Relaxed crystal structures

MnScTiO5 (P4mm), relaxed in r2SCAN+U:
{"group": "P4mm", "cell": {"a": 3.669, "c": 7.826}, "sites": [["Mn", "1a", 0, 0, 0], ["Sc", "1b", 0.5, 0.5, 0.2603], ["Ti", "1b", 0.5, 0.5, 0.7354], ["O", "1b", 0.5, 0.5, 0.5127], ["O", "2c", 0.5, 0, 0.1487], ["O", "2c", 0.5, 0, 0.8189]]}

MnScTiO5 (Cmc21), relaxed in r2SCAN+U:
{"group": "Cmc2_1", "cell": {"a": 3.788, "b": 9.742, "c": 10.454}, "sites": [["Sc", "4a", 0, 0.186, 0.25], ["Mn", "4a", 0, 0.1368, 0.5564], ["Ti", "4a", 0, 0.1423, 0.9414], ["O", "4a", 0, 0.7609, 0.2732], ["O", "4a", 0, 0.0465, 0.1078], ["O", "4a", 0, 0.0279, 0.3773], ["O", "4a", 0, 0.3149, 0.0747], ["O", "4a", 0, 0.3012, 0.4461]]}

MnScTiO5 (Pbam), relaxed in r2SCAN+U:
{"group": "Pbam", "cell": {"a": 7.517, "b": 8.049, "c": 5.741}, "sites": [["Sc", "4g", 0.1648, 0.1518, 0], ["Ti", "4f", 0, 0.5, 0.2563], ["Mn", "4h", 0.4014, 0.3478, 0.5], ["O", "4e", 0, 0, 0.2667], ["O", "4g", 0.1567, 0.4227, 0], ["O", "4h", 0.1303, 0.3948, 0.5], ["O", "8i", 0.3542, 0.1967, 0.247]]}

MnScTiO5 (Cc), relaxed in r2SCAN+U:
{"group": "Cc", "cell": {"a": 10.324, "b": 5.111, "c": 7.333, "beta": 113.08}, "sites": [["Mn", "4a", 0, -0.0073, 0], ["Sc", "4a", 0.1342, 0.4936, 0.2294], ["Ti", "4a", 0.871, 0.4934, 0.7851], ["O", "4a", 0.0754, 0.6718, 0.9481], ["O", "4a", 0.9148, 0.3275, 0.0451], ["O", "4a", 0.1888, 0.1307, 0.155], ["O", "4a", 0.823, 0.8347, 0.8471], ["O", "4a", 0.9911, 0.7684, 0.2514]]}

MnScTiO5 (Cmc21), relaxed in r2SCAN+U:
{"group": "Cmc2_1", "cell": {"a": 3.884, "b": 9.943, "c": 9.928}, "sites": [["Mn", "4a", 0, 0.1839, 0.25], ["Sc", "4a", 0, 0.1291, 0.5616], ["Ti", "4a", 0, 0.1513, 0.9268], ["O", "4a", 0, 0.756, 0.2477], ["O", "4a", 0, 0.068, 0.1065], ["O", "4a", 0, 0.0252, 0.3746], ["O", "4a", 0, 0.3131, 0.0541], ["O", "4a", 0, 0.2997, 0.4109]]}

MnScTiO5 (Pnma), relaxed in r2SCAN+U:
{"group": "Pnma", "cell": {"a": 10.483, "b": 3.796, "c": 9.756}, "sites": [["Sc", "4c", 0.2398, 0.25, 0.4365], ["Mn", "4c", 0.5426, 0.25, 0.3924], ["Ti", "4c", 0.9343, 0.25, 0.3858], ["O", "4c", 0.2696, 0.25, 0.0128], ["O", "4c", 0.0997, 0.25, 0.2904], ["O", "4c", 0.37, 0.25, 0.2847], ["O", "4c", 0.0626, 0.25, 0.5608], ["O", "4c", 0.4334, 0.25, 0.5536]]}

MnScTiO5 (Pnma), relaxed in r2SCAN+U:
{"group": "Pnma", "cell": {"a": 10.364, "b": 3.767, "c": 9.966}, "sites": [["Ti", "4c", 0.237, 0.25, 0.4134], ["Mn", "4c", 0.5504, 0.25, 0.4008], ["Sc", "4c", 0.9301, 0.25, 0.391], ["O", "4c", 0.254, 0.25, -0.0202], ["O", "4c", 0.112, 0.25, 0.2821], ["O", "4c", 0.3706, 0.25, 0.2983], ["O", "4c", 0.0816, 0.25, 0.5431], ["O", "4c", 0.435, 0.25, 0.5571]]}

MnScTiO5 (P21/c), relaxed in r2SCAN+U:
{"group": "P2_1/c", "cell": {"a": 5.307, "b": 9.971, "c": 7.863, "beta": 111.78}, "sites": [["Sc", "4e", 0.4051, 0.253, 0.3529], ["Mn", "4e", 0.2658, 0.5575, 0.3151], ["Ti", "4e", 0.2746, 0.944, 0.3196], ["O", "4e", 0.5617, 0.2429, 0.1422], ["O", "4e", 0.0978, 0.1149, 0.2746], ["O", "4e", 0.0877, 0.3882, 0.2763], ["O", "4e", 0.6221, 0.0694, 0.4227], ["O", "4e", 0.6024, 0.4425, 0.3833]]}

ScGaTiO5 (P21/c), no spin, relaxed in r2SCAN+U:
{"group": "P2_1/c", "cell": {"a": 5.289, "b": 10.192, "c": 7.458, "beta": 110.6}, "sites": [["Sc", "4e", 0.3879, 0.2495, 0.3471], ["Ga", "4e", 0.2734, 0.5626, 0.3193], ["Ti", "4e", 0.2621, 0.9407, 0.3151], ["O", "4e", 0.5627, 0.2506, 0.1408], ["O", "4e", 0.0946, 0.1116, 0.2754], ["O", "4e", 0.0891, 0.3867, 0.2718], ["O", "4e", 0.6185, 0.0649, 0.4061], ["O", "4e", 0.6211, 0.4367, 0.4036]]}

ScGaTiO5 (Pnma), no spin, relaxed in r2SCAN+U:
{"group": "Pnma", "cell": {"a": 10.228, "b": 3.736, "c": 9.88}, "sites": [["Sc", "4c", 0.2486, 0.25, 0.4442], ["Ga", "4c", 0.5589, 0.25, 0.3895], ["Ti", "4c", 0.9391, 0.25, 0.3797], ["O", "4c", 0.2555, 0.25, 0.0291], ["O", "4c", 0.1084, 0.25, 0.2971], ["O", "4c", 0.3823, 0.25, 0.2924], ["O", "4c", 0.064, 0.25, 0.5612], ["O", "4c", 0.4349, 0.25, 0.5584]]}

MnScTiO5 (Pbca), relaxed in r2SCAN+U:
{"group": "Pbca", "cell": {"a": 7.862, "b": 9.857, "c": 9.971}, "sites": [["Sc", "8c", 0.1235, 0.9525, 0.2536], ["Mn", "8c", 0.1276, 0.883, 0.5578], ["Ti", "8c", 0.1233, 0.8871, 0.9444], ["O", "8c", 0.1267, 0.5305, 0.2425], ["O", "8c", 0.1181, 0.7987, 0.1152], ["O", "8c", 0.1314, 0.7938, 0.3885], ["O", "8c", 0.1077, 0.0607, 0.0703], ["O", "8c", 0.1427, 0.0517, 0.4435]]}

MnScTiO5 (P21/m), relaxed in r2SCAN+U:
{"group": "P2_1/m", "cell": {"a": 5.292, "b": 9.986, "c": 7.853, "beta": 111.7}, "sites": [["Sc", "2e", 0.3986, 0.25, 0.3531], ["Sc", "2e", 0.4079, 0.25, 0.8501], ["Mn", "4f", 0.2623, 0.5566, 0.3173], ["Ti", "4f", 0.28, 0.5571, 0.819], ["O", "2e", 0.5515, 0.25, 0.1423], ["O", "2e", 0.5678, 0.25, 0.6395], ["O", "4f", 0.0829, 0.386, 0.2784], ["O", "4f", 0.0996, 0.3869, 0.771], ["O", "4f", 0.5986, 0.4423, 0.3855], ["O", "4f", 0.6251, 0.4321, 0.9212]]}

MnScTiO5 (P-1), relaxed in r2SCAN+U:
{"group": "P-1", "cell": {"a": 5.66, "b": 5.214, "c": 7.396, "alpha": 92.02, "beta": 109.63, "gamma": 61.85}, "sites": [["Sc", "1a", 0, 0, 0], ["Sc", "1b", 0, 0, 0.5], ["Mn", "2i", 0.2514, 0.3739, 0.2152], ["Ti", "2i", 0.2647, 0.3706, 0.7124], ["O", "2i", 0.1311, 0.5872, 0.9148], ["O", "2i", 0.1708, 0.2573, 0.463], ["O", "2i", 0.3998, 0.9681, 0.1615], ["O", "2i", 0.3911, 0.6314, 0.6728], ["O", "2i", 0.0148, 0.7793, 0.2506]]}

MnScTiO5 (P212121), relaxed in r2SCAN+U:
{"group": "P2_12_12_1", "cell": {"a": 6.747, "b": 3.577, "c": 14.452}, "sites": [["Sc", "4a", 0.0957, 0.1527, 0.8404], ["Mn", "4a", 0.3582, 0.7409, 0.9923], ["Ti", "4a", 0.123, 0.3482, 0.1784], ["O", "4a", 0.3151, 0.3551, 0.0857], ["O", "4a", 0.3587, 0.3449, 0.2649], ["O", "4a", 0.3949, 0.1424, 0.9039], ["O", "4a", 0.1011, 0.6955, 0.9455], ["O", "4a", 0.0937, 0.85, 0.2105]]}

MnScTiO5 (P-1), relaxed in r2SCAN+U:
{"group": "P-1", "cell": {"a": 6.722, "b": 3.587, "c": 7.568, "alpha": 97.75, "beta": 104.32, "gamma": 90.04}, "sites": [["Mn", "1b", 0, 0, 0.5], ["Mn", "1f", 0.5, 0, 0.5], ["Sc", "2i", 0.1555, 0.2982, 0.1767], ["Ti", "2i", 0.663, 0.2922, 0.1421], ["O", "2i", 0.9117, 0.3437, 0.3227], ["O", "2i", 0.8508, 0.2393, 0.9675], ["O", "2i", 0.4906, 0.3254, 0.3114], ["O", "2i", 0.2187, 0.9139, 0.3916], ["O", "2i", 0.621, 0.769, 0.0715]]}

MnScTiO5 (P21/c), relaxed in r2SCAN+U:
{"group": "P2_1/n", "cell": {"a": 3.578, "b": 6.748, "c": 14.511, "beta": 95.57}, "sites": [["Sc", "4e", 0.7857, 0.0958, 0.0905], ["Mn", "4e", 0.2557, 0.358, 0.2424], ["Ti", "4e", 0.7783, 0.6232, 0.0716], ["O", "4e", 0.8208, 0.8151, 0.1645], ["O", "4e", 0.7457, 0.8587, 0.9851], ["O", "4e", 0.8213, 0.3948, 0.154], ["O", "4e", 0.2833, 0.1009, 0.1955], ["O", "4e", 0.2676, 0.5939, 0.0394]]}

ScGaTiO5 (P212121), no spin, relaxed in r2SCAN+U:
{"group": "P2_12_12_1", "cell": {"a": 6.448, "b": 3.736, "c": 14.88}, "sites": [["Sc", "4a", 0.1176, 0.1889, 0.8338], ["Ga", "4a", 0.3731, 0.9146, 0.9998], ["Ti", "4a", 0.131, 0.2758, 0.1858], ["O", "4a", 0.3346, 0.2298, 0.0977], ["O", "4a", 0.3652, 0.3035, 0.2731], ["O", "4a", 0.4104, 0.1982, 0.8979], ["O", "4a", 0.1168, 0.7739, 0.9593], ["O", "4a", 0.1133, 0.785, 0.2187]]}

MnScTiO5 (P21), relaxed in r2SCAN+U:
{"group": "P2_1", "cell": {"a": 7.188, "b": 14.466, "c": 7.629, "beta": 118.05}, "sites": [["Mn", "2a", 0.4434, -0.0035, 0.1082], ["Mn", "2a", 0.9071, 0.9889, 0.1088], ["Mn", "2a", 0.7002, 0.0098, 0.6119], ["Mn", "2a", 0.1621, 1.0013, 0.6068], ["Sc", "2a", 0.9979, 0.8361, 0.856], ["Sc", "2a", 0.4936, 0.8418, 0.8403], ["Sc", "2a", 0.3564, 0.1582, 0.3466], ["Sc", "2a", 0.8493, 0.1614, 0.3516], ["Ti", "2a", 0.1157, 0.1781, 0.8766], ["Ti", "2a", 0.6128, 0.179, 0.8719], ["Ti", "2a", 0.256, 0.8222, 0.37], ["Ti", "2a", 0.7631, 0.8186, 0.3771], ["O", "2a", 0.2252, 0.0859, 0.0704], ["O", "2a", 0.6987, 0.0854, 0.0614], ["O", "2a", 0.2355, 0.2648, 0.1061], ["O", "2a", 0.7283, 0.2644, 0.1143], ["O", "2a", 0.1237, 0.9023, 0.1453], ["O", "2a", 0.6565, 0.9035, 0.1476], ["O", "2a", 0.2788, 0.9451, 0.859], ["O", "2a", 0.7667, 0.9443, 0.8463], ["O", "2a", 0.3448, 0.2074, 0.8334], ["O", "2a", 0.8584, 0.2147, 0.8603], ["O", "2a", 0.339, 0.9139, 0.562], ["O", "2a", 0.8671, 0.9122, 0.5702], ["O", "2a", 0.3834, 0.7359, 0.6062], ["O", "2a", 0.8722, 0.7325, 0.6113], ["O", "2a", 0.5196, 0.0993, 0.6439], ["O", "2a", -0.0069, 0.0929, 0.6525], ["O", "2a", 0.5939, 0.0559, 0.3535], ["O", "2a", 0.0608, 0.0514, 0.3526], ["O", "2a", 0.4896, 0.7953, 0.3356], ["O", "2a", 1.0003, 0.7813, 0.356]]}
